Relaxed point defects in Ag2CdSiS4 (I-42m)

Each is one defect in a periodic cell, named by the atoms that it adds and removes. Nearby atoms may have rearranged, and its site needn't be the most stable one. Unless it was free, the lattice is the bulk crystal's, which may come from another functional.

One S vacancy (Ag12Cd6S23Si6, charge +2), relaxed in r2SCAN:
47
Lattice="2.7745 -8.3236 -5.7881 -2.7745 8.3236 -5.7881 11.0981 0 0" pbc="T T T"
Cd 0.016 0.005 -11.524
S 1.564 -1.64 -10.279
S 7.131 -1.552 -10.311
S 9.459 1.533 -10.287
S 4.073 1.672 -10.342
Ag 3.279 -0.289 -9.107
Ag -0.305 3.234 -9.097
Ag 11.103 -2.818 -8.659
Ag 5.429 -2.636 -8.704
Ag 8.219 0.012 -8.661
Ag 5.611 2.847 -8.705
S 6.665 -4.331 -7.204
S 12.283 -4.368 -7.09
S 9.864 -1.203 -7.064
S 6.682 1.221 -7.088
S 4.451 4.445 -7.138
S 4.217 -1.162 -7.031
S -1.132 4.15 -6.992
Si 11.056 -5.569 -5.813
Si 5.551 -5.543 -5.833
Cd 2.758 -2.863 -5.812
Cd 8.191 -2.883 -5.831
Si 5.516 0.005 -5.787
Cd 8.199 2.756 -5.777
Si 0.019 5.49 -5.776
Si 5.63 5.638 -5.817
Si 10.693 -0.395 -5.366
Cd 3.226 3.19 -5.399
S 4.446 -4.28 -4.507
S 9.899 -4.29 -4.545
S 6.774 -1.177 -4.533
S 4.258 1.126 -4.458
S 1.19 4.269 -4.452
S 6.748 4.388 -4.482
S 1.213 -1.235 -4.421
S 9.888 1.25 -4.442
Ag 5.479 2.794 -2.969
Ag 5.612 -2.703 -2.896
Ag 11.202 -2.992 -2.795
Ag 2.785 -0.039 -2.777
Ag 8.294 -0.016 -2.842
Ag 0.031 2.773 -2.802
S 7.073 1.604 -1.354
S 3.993 -1.643 -1.273
S 9.643 -1.543 -1.329
S 1.556 1.535 -1.257
Cd 5.563 0.002 -0.046

One S vacancy (Ag12Cd6S23Si6, charge -2), relaxed in r2SCAN:
47
Lattice="2.7745 -8.3236 -5.7881 -2.7745 8.3236 -5.7881 11.0981 0 0" pbc="T T T"
Cd 0.131 0.111 -11.449
S 7.146 -1.567 -10.298
S 3.852 1.482 -10.337
S 1.694 -1.497 -10.201
S 9.636 1.71 -10.207
Ag 11.118 -2.71 -8.752
Ag 8.438 0.024 -8.761
Ag 5.436 2.621 -8.732
Ag 5.385 -2.622 -8.611
Ag 0.868 2.899 -8.143
Ag 2.01 0.552 -7.365
S 12.286 -4.416 -7.162
S 6.697 -4.328 -7.172
S 4.554 4.535 -7.224
S 9.736 -1.394 -7.1
S 4.137 -1.014 -7.107
S 6.741 1.162 -7.093
S -1.095 4.243 -7.06
Cd 2.782 2.882 -6.229
Si 0.106 -0.198 -6.003
Si 5.549 -5.598 -5.885
Si 11.129 -5.591 -5.788
Cd 2.703 -2.792 -5.842
Si 5.46 0.05 -5.776
Cd 8.374 2.685 -5.797
Si 5.661 5.648 -5.824
Cd 2.737 8.316 -5.791
Cd 8.214 -2.85 -5.74
Si -0.004 5.556 -5.733
S 4.275 -4.402 -4.648
S 9.969 1.066 -4.635
S 6.807 4.343 -4.559
S 9.861 -4.425 -4.504
S 6.616 -1.22 -4.487
S 4.303 1.328 -4.529
S 1.285 4.373 -4.513
S 1.08 -1.428 -4.441
Ag 2.753 -0.088 -3.091
Ag -0.011 2.722 -3.062
Ag 8.388 -0.056 -2.998
Ag 5.393 -2.908 -2.905
Ag 5.604 2.78 -2.887
Ag 11.057 -2.948 -2.746
S 1.587 1.54 -1.42
S 3.933 -1.57 -1.312
S 7.157 1.504 -1.302
S 9.686 -1.42 -1.24

One Ag vacancy (Ag11Cd6S24Si6, charge -1), relaxed in r2SCAN:
47
Lattice="2.7745 -8.3236 -5.7881 -2.7745 8.3236 -5.7881 11.0981 0 0" pbc="T T T"
S 7.16 -1.563 -10.276
S 1.577 -1.527 -10.297
S 3.986 1.567 -10.293
S 9.624 1.726 -10.238
Ag 8.42 0.09 -8.761
Ag 5.555 -2.747 -8.672
Ag 11.085 -2.736 -8.713
Ag 5.552 2.773 -8.671
Ag 2.706 0.096 -8.625
S 6.756 -4.344 -7.077
S 12.272 -4.334 -7.113
S 4.315 -1.193 -7.079
S 9.877 -1.197 -7.076
S 6.783 1.193 -7.08
S 1.059 1.285 -7.138
S -1.057 4.264 -7.137
S 4.32 4.355 -7.083
Cd 13.841 -8.245 -5.753
Si 11.121 -5.565 -5.78
Si 5.525 -5.537 -5.777
Cd 2.81 -2.858 -5.755
Cd 8.322 -2.765 -5.784
Si 0.032 0.007 -5.804
Si 5.543 0.007 -5.799
Cd 2.678 2.764 -5.845
Cd 8.425 2.785 -5.841
Si -0.03 5.542 -5.801
Si 5.56 5.538 -5.799
Cd 2.779 8.314 -5.784
S 9.888 -4.344 -4.507
S 1.204 -1.246 -4.514
S 6.714 -1.215 -4.485
S 4.323 1.229 -4.534
S 9.899 1.165 -4.471
S 6.778 4.319 -4.531
S 1.202 4.381 -4.473
S 4.25 -4.502 -4.447
Ag 5.449 -2.865 -2.967
Ag 2.79 -0.033 -2.926
Ag 8.324 -0.04 -2.881
Ag -0.002 2.776 -2.9
Ag 5.546 2.776 -2.915
Ag 11.177 -2.87 -2.846
S 3.996 -1.578 -1.287
S 9.566 -1.589 -1.291
S 1.599 1.559 -1.326
S 7.117 1.568 -1.295

One Cd vacancy (Ag12Cd5S24Si6, charge -2), relaxed in r2SCAN:
47
Lattice="2.7745 -8.3236 -5.7881 -2.7745 8.3236 -5.7881 11.0981 0 0" pbc="T T T"
Cd 5.548 0.001 -11.572
S 1.507 -1.525 -10.455
S 9.587 1.526 -10.449
S 7.103 -1.6 -10.286
S 3.991 1.595 -10.281
Ag 11.163 -2.706 -8.796
Ag 2.699 -0.101 -8.798
Ag 8.381 0.092 -8.806
Ag -0.062 2.712 -8.799
Ag 5.523 -2.794 -8.695
Ag 5.58 2.789 -8.701
S 6.778 -4.3 -7.065
S 12.244 -4.302 -7.107
S 4.327 -1.187 -7.089
S 9.891 -1.179 -7.115
S 1.209 1.183 -7.114
S 6.773 1.186 -7.088
S -1.143 4.301 -7.107
S 4.326 4.296 -7.068
Si 5.536 -5.56 -5.83
Si 11.114 -5.55 -5.751
Cd 2.756 -2.8 -5.8
Cd 8.353 -2.74 -5.784
Si 0.001 0.002 -5.798
Si 5.55 -0.001 -5.791
Cd 2.751 2.741 -5.783
Cd 8.345 2.8 -5.8
Si -0.013 5.552 -5.752
Si 5.564 5.558 -5.832
S 4.372 -4.315 -4.505
S 9.914 -4.288 -4.48
S 1.205 -1.198 -4.494
S 6.784 -1.161 -4.485
S 4.318 1.16 -4.483
S 9.895 1.2 -4.492
S 1.187 4.288 -4.483
S 6.731 4.316 -4.505
Ag 5.587 -2.774 -2.901
Ag 5.516 2.775 -2.903
Ag 11.066 -2.714 -2.786
Ag 8.401 -0.049 -2.784
Ag 2.697 0.052 -2.782
Ag 0.039 2.72 -2.787
S 4.009 -1.604 -1.29
S 7.091 1.602 -1.286
S 9.575 -1.533 -1.16
S 1.523 1.534 -1.159

One Si vacancy (Ag12Cd6S24Si5, charge -4), relaxed in r2SCAN:
47
Lattice="2.7745 -8.3236 -5.7881 -2.7745 8.3236 -5.7881 11.0981 0 0" pbc="T T T"
Cd 5.549 0.001 -11.572
S 1.591 -1.577 -10.27
S 7.106 -1.582 -10.322
S 3.992 1.584 -10.322
S 9.506 1.58 -10.271
Ag 5.535 -2.753 -8.667
Ag 10.917 -2.697 -8.707
Ag 8.412 -0.141 -8.659
Ag 2.686 0.145 -8.658
Ag 0.18 2.7 -8.706
Ag 5.563 2.755 -8.667
S 6.78 -4.354 -7.099
S 4.342 -1.198 -7.08
S 9.925 -1.19 -7.091
S 1.171 1.192 -7.091
S 6.756 1.201 -7.079
S 4.317 4.357 -7.101
S 12.274 -4.28 -7.008
S -1.178 4.282 -7.007
Cd 8.43 -2.675 -5.952
Cd 2.666 2.679 -5.953
Si 5.549 -5.549 -5.833
Si 5.549 0.002 -5.791
Si 5.549 5.55 -5.833
Si 11.087 -5.495 -5.742
Si 0.01 5.497 -5.741
Cd 2.657 -2.606 -5.607
Cd 8.44 2.607 -5.604
S 4.347 -4.316 -4.592
S 6.748 4.316 -4.591
S 6.767 -1.194 -4.505
S 1.148 -1.141 -4.466
S 9.95 1.143 -4.465
S 4.33 1.198 -4.506
S 9.881 -4.316 -4.446
S 1.216 4.318 -4.445
Ag 5.53 -2.764 -2.959
Ag 5.564 2.766 -2.956
Ag 11.367 -2.718 -2.863
Ag 2.733 -0.2 -2.902
Ag 8.368 0.199 -2.9
Ag -0.267 2.717 -2.86
S 9.514 -1.568 -1.325
S 1.585 1.567 -1.325
S 4.02 -1.613 -1.238
S 7.077 1.614 -1.239
Cd -0.001 0.001 -0.001

One interstitial S atom (Ag12Cd6S25Si6, charge -2), loosely relaxed in r2SCAN:
49
Lattice="2.7745 -8.3236 -5.7881 -2.7745 8.3236 -5.7881 11.0981 0 0" pbc="T T T"
S 7.152 -1.05 -10.671
S 1.481 -1.488 -10.357
S 9.517 1.537 -10.301
S 3.827 1.466 -10.076
Ag 5.476 -2.18 -9.104
Ag 5.569 2.723 -8.737
Ag 11.073 -2.84 -8.631
Ag 8.353 -0.177 -8.648
Ag 2.7 -0.229 -8.536
Ag -0.009 2.486 -8.549
S -1.191 4.309 -7.209
S 4.296 4.323 -7.245
S 12.35 -4.365 -7.058
S 6.735 1.086 -7.134
S 4.391 -1.404 -7.046
S 9.907 -1.279 -7.002
S 6.647 -4.509 -6.851
S 1.312 1.162 -6.914
Cd 8.392 2.593 -5.914
Si 11.11 -5.533 -5.758
Cd 8.294 -2.981 -5.762
Si 5.588 -0.149 -5.79
Si -0.133 5.569 -5.845
Cd 2.802 -2.87 -5.687
Si 0.039 -0.064 -5.731
Si 5.458 -5.589 -5.583
Cd 2.932 2.884 -5.587
Si 5.278 5.39 -5.611
S 7.28 4.678 -5.017
S 6.865 -1.279 -4.516
S 4.515 1.064 -4.475
S 9.93 1.161 -4.468
S 1.058 4.456 -4.524
S 9.983 -4.338 -4.409
S 1.25 -1.248 -4.44
S 4.22 -4.432 -4.283
S 4.371 4.309 -3.922
Ag 6.442 2.967 -3.361
Ag 5.5 -2.69 -2.934
Ag 2.724 0.218 -2.917
Ag 8.164 0.173 -2.85
Ag 0.11 2.762 -2.912
Ag 11.05 -2.618 -2.751
S 9.277 -1.56 -1.438
S 3.851 -1.548 -1.374
S 6.995 1.785 -1.31
S 1.478 1.542 -1.155
Cd 10.875 -0.135 -0.169
Cd 5.253 0.208 -0.172

One interstitial Ag atom (Ag13Cd6S24Si6, charge +1), relaxed in r2SCAN:
49
Lattice="2.7745 -8.3236 -5.7881 -2.7745 8.3236 -5.7881 11.0981 0 0" pbc="T T T"
S 7.194 -1.521 -10.418
S 1.531 -1.633 -10.337
S 3.978 1.546 -10.267
S 9.591 1.551 -10.287
Ag 2.745 -0.087 -8.776
Ag 11.049 -2.862 -8.74
Ag 4.553 -2.479 -8.701
Ag 8.394 -0.041 -8.718
Ag 0.008 2.746 -8.666
Ag 5.566 2.716 -8.67
S -1.234 4.327 -7.152
S 4.386 4.39 -7.188
S 12.289 -4.355 -7.093
S 9.96 -1.209 -7.103
S 1.255 1.193 -7.132
S 6.806 1.152 -7.12
S 6.759 -4.276 -6.943
S 4.179 -1.07 -6.858
Cd 2.886 2.727 -5.939
Si -0.039 5.541 -5.888
Si 5.639 5.589 -5.927
Si 5.533 -5.571 -5.75
Si 11.138 -5.592 -5.781
Si 0.049 0.021 -5.813
Cd 8.328 2.764 -5.825
Cd 2.704 -2.859 -5.679
Cd 8.438 -2.712 -5.731
Si 5.635 0.031 -5.749
S 1.207 4.282 -4.648
S 6.697 4.311 -4.561
S 4.349 -4.368 -4.455
S 9.888 -4.425 -4.512
S 1.227 -1.151 -4.475
S 6.799 -1.195 -4.47
S 4.449 1.301 -4.483
S 9.966 1.274 -4.548
Ag 4.12 4.583 -3.566
Ag 11.137 -2.83 -3.036
Ag 8.469 0.012 -3.008
Ag 2.826 0.108 -2.963
Ag 5.533 -2.736 -2.927
Ag 0.048 2.823 -2.878
Ag 5.478 2.45 -2.523
S 3.939 -1.559 -1.362
S 9.639 -1.579 -1.417
S 7.258 1.406 -1.252
S 1.597 1.584 -1.308
Cd 0.014 -0.001 -0.049
Cd 5.474 -0.014 -0.039

One interstitial Cd atom (Ag12Cd7S24Si6, charge +2), relaxed in r2SCAN:
49
Lattice="2.7745 -8.3236 -5.7881 -2.7745 8.3236 -5.7881 11.0981 0 0" pbc="T T T"
S 7.231 -1.551 -10.382
S 1.583 -1.631 -10.268
S 9.57 1.544 -10.297
S 4.025 1.629 -10.289
Ag 2.777 0.034 -8.833
Ag 11.053 -2.828 -8.709
Ag 8.384 -0.01 -8.7
Ag -0.08 2.869 -8.742
Ag 5.585 2.783 -8.638
Ag 4.759 -2.991 -8.216
S 1.126 1.169 -7.25
S 12.278 -4.36 -7.102
S 9.922 -1.208 -7.088
S 6.789 1.174 -7.118
S -1.199 4.344 -7.059
S 4.388 4.409 -7.139
S 6.744 -4.244 -7.013
S 4.156 -1.022 -6.953
Cd 2.74 2.632 -6.105
Si 5.703 5.665 -5.986
Si 11.122 -5.588 -5.789
Si 0.019 0.025 -5.813
Si 5.595 0.037 -5.783
Cd 8.339 2.729 -5.815
Si 0.014 5.572 -5.823
Cd -2.729 8.304 -5.788
Cd 2.721 8.292 -5.772
Si 5.512 -5.557 -5.749
Cd 2.661 -2.796 -5.72
Cd 8.427 -2.676 -5.693
S 1.32 4.293 -4.592
S 6.733 4.376 -4.593
S 9.89 -4.399 -4.515
S 4.342 -4.312 -4.496
S 6.73 -1.185 -4.474
S 1.23 -1.112 -4.473
S 4.367 1.345 -4.534
S 9.986 1.296 -4.522
Cd 4.141 4.322 -3.91
Ag 8.425 0.036 -3.056
Ag 11.226 -2.868 -3.032
Ag 5.534 -2.768 -2.896
Ag 2.846 0.111 -2.929
Ag 0.083 2.871 -2.869
Ag 5.335 2.296 -2.433
S 9.682 -1.526 -1.478
S 3.969 -1.547 -1.329
S 7.24 1.389 -1.251
S 1.592 1.581 -1.292

One interstitial Si atom (Ag12Cd6S24Si7, charge +2), loosely relaxed in r2SCAN:
49
Lattice="2.7745 -8.3236 -5.7881 -2.7745 8.3236 -5.7881 11.0981 0 0" pbc="T T T"
Cd 5.575 -0.011 -11.555
S 7.113 -1.614 -10.278
S 1.543 -1.416 -10.324
S 9.592 1.669 -10.32
S 4.014 1.539 -10.167
Ag 5.454 -2.83 -8.789
Ag 11.115 -2.76 -8.803
Ag 8.416 -0.014 -8.833
Ag 2.798 -0.04 -8.588
Ag 5.615 2.712 -8.56
Ag -0.069 2.842 -8.559
S 10.006 -1.121 -7.166
S 12.268 -4.279 -7.107
S 4.387 -1.311 -7.117
S 6.89 1.098 -7.129
S 1.241 1.264 -7.104
S 4.308 4.29 -7.104
S -1.341 4.457 -7.127
S 6.743 -4.424 -6.969
Si 5.679 -0.128 -5.889
Si -0.129 5.683 -5.887
Si 11.097 -5.547 -5.846
Cd 2.747 -2.76 -5.769
Si 0.051 0.072 -5.81
Cd 2.773 2.779 -5.792
Cd 8.324 2.776 -5.791
Si 5.499 5.482 -5.811
Cd 8.653 -2.555 -5.666
Cd 7.991 8.109 -5.664
Si 5.548 -5.546 -5.512
S 4.452 1.122 -4.661
S 1.097 4.436 -4.655
S 9.827 -4.438 -4.532
S 6.78 -1.351 -4.535
S 1.213 -1.155 -4.49
S 9.931 1.243 -4.492
S 6.718 4.312 -4.493
S 4.307 -4.308 -4.378
Ag 11.01 -2.759 -3.049
Ag 8.31 -0.009 -3.013
Ag 2.878 0.057 -3.006
Ag 5.586 2.595 -2.959
Ag -0.04 2.96 -2.955
Ag 5.527 -2.731 -2.8
Si 2.777 2.775 -2.724
S 9.418 -1.651 -1.379
S 3.937 -1.46 -1.327
S 7.15 1.51 -1.32
S 1.582 1.654 -1.182

S in place of one Ag atom (Ag11Cd6S25Si6, charge +1), loosely relaxed in r2SCAN:
48
Lattice="2.7745 -8.3236 -5.7881 -2.7745 8.3236 -5.7881 11.0981 0 0" pbc="T T T"
Cd 5.506 -0.007 -11.488
S 7.221 -1.462 -10.259
S 1.643 -1.548 -10.158
S 3.932 1.592 -10.21
S 0.017 2.745 -9.542
Ag 8.555 0.085 -8.752
Ag 5.695 -2.698 -8.691
Ag 10.96 -2.647 -8.719
Ag 5.551 2.771 -8.577
Ag 2.644 0.117 -8.513
S 12.254 -4.268 -7.175
S 4.387 -1.17 -7.138
S 6.839 1.169 -7.065
S 4.267 4.373 -7.062
S 6.765 -4.331 -7.026
S 9.875 -1.163 -6.979
S 1.112 1.27 -6.919
S -1.096 4.268 -6.928
Cd 2.555 -2.476 -6
Si 5.604 -5.674 -5.878
Si 11.046 -5.426 -5.878
Si 5.574 -0.003 -5.79
Si 5.531 5.549 -5.79
Cd 8.371 -2.772 -5.702
Si 11.075 0.039 -5.651
Cd 2.751 2.78 -5.711
Cd 8.354 2.767 -5.719
Si 0.026 5.504 -5.655
S 12.505 -6.748 -4.802
S 4.145 -4.364 -4.788
S 6.656 -1.317 -4.472
S 4.386 1.201 -4.491
S 6.722 4.346 -4.494
S 9.944 -4.371 -4.419
S 1.129 -1.232 -4.361
S 9.827 1.175 -4.345
S 1.274 4.373 -4.346
Ag 5.334 -2.859 -2.952
Ag 2.919 -0.13 -2.935
Ag 8.177 -0.076 -2.904
Ag 0 2.776 -2.882
Ag 5.552 2.775 -2.867
Ag 11.231 -2.907 -2.716
S 9.487 -1.611 -1.356
S 1.625 1.495 -1.394
S 3.998 -1.612 -1.192
S 7.111 1.554 -1.236
Cd 0.226 -0.303 -0.227

S in place of one Si atom (Ag12Cd6S25Si5, charge +2), loosely relaxed in r2SCAN:
48
Lattice="2.7745 -8.3236 -5.7881 -2.7745 8.3236 -5.7881 11.0981 0 0" pbc="T T T"
Cd 0.001 -0.001 -11.572
S 1.574 -1.58 -10.286
S 7.096 -1.59 -10.267
S 4.005 1.587 -10.267
S 9.524 1.575 -10.283
Ag 5.484 -2.813 -8.702
Ag 11.037 -2.729 -8.7
Ag 2.81 0.028 -8.725
Ag 8.3 -0.044 -8.718
Ag 0.056 2.725 -8.693
Ag 5.614 2.81 -8.699
S 6.723 -4.351 -7.093
S 12.28 -4.305 -7.099
S 4.331 -1.198 -7.087
S 9.904 -1.151 -7.091
S 1.197 1.136 -7.086
S 6.768 1.194 -7.09
S -1.181 4.302 -7.099
S 4.375 4.351 -7.095
Si 5.545 -5.563 -5.781
Si 11.105 -5.545 -5.791
Cd 2.853 -2.847 -5.841
Cd 8.256 -2.832 -5.753
S 0.006 -0.002 -5.776
Si 5.551 -0.002 -5.794
Cd 8.255 2.833 -5.836
Si -0.005 5.541 -5.794
Si 5.556 5.561 -5.782
Cd 2.774 8.321 -5.786
Cd 2.848 2.835 -5.749
S 9.924 -4.299 -4.512
S 1.163 -1.156 -4.488
S 6.791 -1.169 -4.498
S 4.309 1.167 -4.5
S 9.931 1.164 -4.481
S 1.175 4.295 -4.512
S 6.734 4.347 -4.453
S 4.364 -4.356 -4.449
Ag 11.137 -2.809 -2.864
Ag 5.614 -2.747 -2.914
Ag 2.799 -0.048 -2.859
Ag 8.308 0.058 -2.862
Ag 5.484 2.742 -2.909
Ag -0.045 2.8 -2.866
S 3.994 -1.598 -1.301
S 9.538 -1.566 -1.294
S 1.561 1.565 -1.293
S 7.106 1.594 -1.298

Cd in place of one Ag atom (Ag11Cd7S24Si6, charge +1), relaxed in r2SCAN:
48
Lattice="2.7745 -8.3236 -5.7881 -2.7745 8.3236 -5.7881 11.0981 0 0" pbc="T T T"
S 1.574 -1.622 -10.298
S 7.111 -1.577 -10.292
S 9.535 1.541 -10.269
S 3.967 1.556 -10.272
Ag 5.562 -2.798 -8.694
Ag 11.11 -2.792 -8.663
Ag 2.795 -0.061 -8.712
Ag 8.287 -0.037 -8.675
Cd 0.004 2.77 -8.684
Ag 5.547 2.773 -8.704
S 6.74 -4.354 -7.061
S 12.33 -4.35 -7.066
S 4.358 -1.223 -7.089
S 9.894 -1.204 -7.095
S 1.236 1.203 -7.102
S 6.736 1.198 -7.099
S -1.228 4.337 -7.102
S 4.365 4.347 -7.095
Si 5.549 -5.576 -5.784
Si 11.101 -5.527 -5.783
Cd 8.325 -2.78 -5.787
Cd 2.751 -2.725 -5.81
Si 5.55 -0.007 -5.79
Si 11.066 0.009 -5.796
Cd 2.845 2.784 -5.772
Cd 8.257 2.759 -5.773
Si 0.037 5.534 -5.794
Si 5.555 5.551 -5.789
Cd -2.748 8.272 -5.813
Cd 2.777 8.321 -5.789
S 4.342 -4.321 -4.48
S 9.91 -4.336 -4.481
S 1.203 -1.156 -4.505
S 6.77 -1.199 -4.503
S 4.354 1.19 -4.481
S 9.884 1.23 -4.516
S 1.22 4.314 -4.515
S 6.752 4.356 -4.481
Ag 5.593 -2.744 -2.888
Ag 11.088 -2.725 -2.918
Ag 2.774 0.012 -2.876
Ag 8.319 0.021 -2.902
Ag 0 2.771 -2.905
Ag 5.552 2.774 -2.88
S 3.984 -1.579 -1.307
S 9.522 -1.559 -1.301
S 1.549 1.571 -1.281
S 7.135 1.576 -1.272

Cd in place of one Si atom (Ag12Cd7S24Si5, charge -2), loosely relaxed in r2SCAN:
48
Lattice="2.7745 -8.3236 -5.7881 -2.7745 8.3236 -5.7881 11.0981 0 0" pbc="T T T"
Cd 0 -0.002 -11.541
S 1.595 -1.595 -10.286
S 7.076 -1.57 -10.331
S 4.026 1.565 -10.332
S 9.503 1.59 -10.285
Ag 11.136 -2.854 -8.743
Ag 5.556 -2.75 -8.68
Ag 2.851 -0.048 -8.736
Ag 8.247 0.045 -8.733
Ag 5.544 2.749 -8.682
Ag -0.038 2.848 -8.743
S 9.699 -1.394 -7.352
S 1.399 1.389 -7.352
S 6.735 -4.385 -7.13
S 4.359 -1.23 -7.068
S 6.739 1.227 -7.067
S 4.365 4.382 -7.131
S 12.312 -4.302 -7.013
S -1.211 4.297 -7.012
Cd 8.31 -2.78 -5.902
Cd 2.789 2.777 -5.902
Si 5.567 -5.57 -5.807
Si 11.08 -5.504 -5.769
Cd 0.002 -0.006 -5.794
Si 5.549 -0.002 -5.792
Si 0.021 5.5 -5.769
Si 5.534 5.566 -5.808
Cd 2.784 -2.75 -5.673
Cd 8.318 2.742 -5.673
S 4.404 -4.353 -4.529
S 9.843 -4.329 -4.486
S 6.742 -1.231 -4.52
S 4.358 1.228 -4.519
S 1.258 4.327 -4.486
S 6.698 4.348 -4.532
S 1.393 -1.378 -4.214
S 9.711 1.37 -4.217
Ag 5.534 -2.766 -2.913
Ag 5.567 2.765 -2.914
Ag 11.076 -2.844 -2.828
Ag 8.238 -0.051 -2.843
Ag 2.861 0.052 -2.842
Ag 0.025 2.841 -2.831
S 4.002 -1.614 -1.266
S 9.533 -1.55 -1.275
S 1.565 1.548 -1.273
S 7.097 1.612 -1.265
Cd 5.551 -0.003 -0.039

Si in place of one S atom (Ag12Cd6S23Si7, charge -2), relaxed in r2SCAN:
48
Lattice="2.7745 -8.3236 -5.7881 -2.7745 8.3236 -5.7881 11.0981 0 0" pbc="T T T"
Cd 0.061 0.069 -11.474
S 1.645 -1.518 -10.272
S 7.176 -1.48 -10.298
S 3.952 1.552 -10.32
S 9.493 1.622 -10.317
Ag 5.635 -2.795 -8.812
Ag 11.107 -2.622 -8.664
Ag 8.434 0.033 -8.62
Ag 5.444 2.699 -8.607
Ag -0.043 2.799 -8.643
Ag 2.875 -0.127 -8.482
Si 1.174 1.163 -7.418
S 6.75 -4.366 -7.113
S 12.267 -4.32 -7.097
S -1.274 4.422 -7.075
S 4.554 -1.307 -7.033
S 9.799 -1.29 -6.975
S 6.797 1.214 -7.014
S 4.377 4.365 -7.004
Cd 2.618 2.591 -5.998
Si 5.531 -5.551 -5.817
Si 11.053 -5.536 -5.818
Cd 2.732 -2.671 -5.835
Si 0.042 0.049 -5.848
Si -0.011 5.555 -5.787
Si 5.591 5.587 -5.778
Cd 8.254 -2.824 -5.738
Si 5.617 -0.018 -5.71
Cd 8.422 2.758 -5.737
S 4.298 -4.324 -4.584
S 9.821 -4.418 -4.471
S 1.155 -1.248 -4.459
S 4.387 1.195 -4.484
S 1.207 4.372 -4.51
S 6.819 4.402 -4.49
S 6.762 -1.245 -4.384
S 9.866 1.144 -4.424
Ag 2.773 -0.024 -2.962
Ag -0.026 2.809 -2.952
Ag 5.555 2.837 -2.98
Ag 5.513 -2.929 -2.863
Ag 10.99 -2.777 -2.935
Ag 8.325 -0.031 -2.817
S 3.981 -1.583 -1.318
S 1.563 1.574 -1.338
S 7.068 1.606 -1.338
S 9.594 -1.516 -1.233
Cd 5.526 0.009 -0.038

Si in place of one Ag atom (Ag11Cd6S24Si7, charge +3), relaxed in r2SCAN:
48
Lattice="2.7745 -8.3236 -5.7881 -2.7745 8.3236 -5.7881 11.0981 0 0" pbc="T T T"
Cd 5.597 -0.003 -11.542
S 7.132 -1.594 -10.276
S 3.95 1.483 -10.205
S 9.699 1.686 -9.984
Ag 5.563 -2.833 -8.701
Ag 2.751 -0.169 -8.72
Ag 8.342 -0.074 -8.711
Si 0.004 2.776 -8.693
Ag 5.545 2.774 -8.726
Ag 11.131 -2.894 -8.639
S 1.066 1.359 -7.402
S -1.064 4.187 -7.4
S 6.674 1.111 -7.186
S 4.426 4.433 -7.183
S 4.301 -1.294 -7.06
S 9.886 -1.26 -7.127
S 12.421 -4.347 -6.996
S 6.63 -4.373 -6.935
Si 10.927 0.068 -5.866
Cd 8.107 2.718 -5.882
Cd 2.993 2.823 -5.882
Si 0.18 5.475 -5.867
Cd 8.285 -2.777 -5.755
Si 5.511 -0.03 -5.804
Si 5.591 5.571 -5.801
Si 5.517 -5.695 -5.706
Si 11.14 -5.411 -5.701
Cd 2.671 -2.65 -5.713
Cd -2.668 8.192 -5.715
S 1.174 -0.94 -4.57
S 9.804 1.331 -4.605
S 1.301 4.213 -4.603
S -1.168 6.484 -4.574
S 6.747 -1.185 -4.489
S 4.351 1.218 -4.5
S 6.756 4.325 -4.498
S 9.926 -4.267 -4.416
S 4.185 -4.469 -4.2
Ag 5.537 -2.704 -2.924
Ag 11.123 -2.614 -2.931
Ag 2.753 0.117 -2.852
Ag 8.317 0.056 -2.915
Ag -0.001 2.775 -2.948
Ag 5.552 2.771 -2.775
S 3.995 -1.519 -1.339
S 9.573 -1.489 -1.272
S 1.455 1.568 -1.21
S 7.25 1.595 -1.145

Si in place of one Cd atom (Ag12Cd5S24Si7, charge +2), relaxed in r2SCAN:
48
Lattice="2.7745 -8.3236 -5.7881 -2.7745 8.3236 -5.7881 11.0981 0 0" pbc="T T T"
Cd 5.524 0.001 -11.565
S 1.322 -1.321 -10.425
S 9.746 1.32 -10.425
S 7.126 -1.517 -10.232
S 3.934 1.518 -10.224
Ag 5.56 -2.801 -8.678
Ag 11.109 -2.677 -8.66
Ag 5.514 2.78 -8.669
Ag 2.679 0.001 -8.614
Ag 8.403 -0.028 -8.623
Ag -0.037 2.695 -8.649
S 6.589 -4.526 -7.087
S 12.348 -4.358 -7.129
S 4.334 -1.217 -7.109
S 6.742 1.2 -7.111
S -1.295 4.354 -7.123
S 4.476 4.519 -7.092
S 9.87 -1.261 -7.003
S 1.194 1.251 -7.015
Si 11.151 -5.611 -5.91
Si -0.1 5.612 -5.907
Cd 8.276 -2.93 -5.78
Cd 2.769 -2.745 -5.791
Si 5.532 -0.002 -5.81
Si 11.081 0.001 -5.768
Cd 8.279 2.746 -5.789
Cd 2.773 2.933 -5.79
Si 5.446 -5.63 -5.662
Si 5.61 5.628 -5.668
S 10.009 -4.501 -4.494
S 1.202 -1.196 -4.495
S 6.747 -1.241 -4.53
S 4.317 1.248 -4.544
S 9.867 1.209 -4.501
S 1.047 4.499 -4.494
S 4.261 -4.37 -4.444
S 6.793 4.377 -4.44
Ag 11.08 -2.728 -2.95
Ag 5.528 -2.758 -2.903
Ag 8.341 -0.04 -2.942
Ag 2.742 0.054 -2.94
Ag 0.005 2.715 -2.933
Ag 5.533 2.75 -2.903
S 3.934 -1.52 -1.336
S 7.126 1.512 -1.336
S 9.756 -1.331 -1.162
S 1.319 1.333 -1.163
Si 11.078 0.002 -0.009
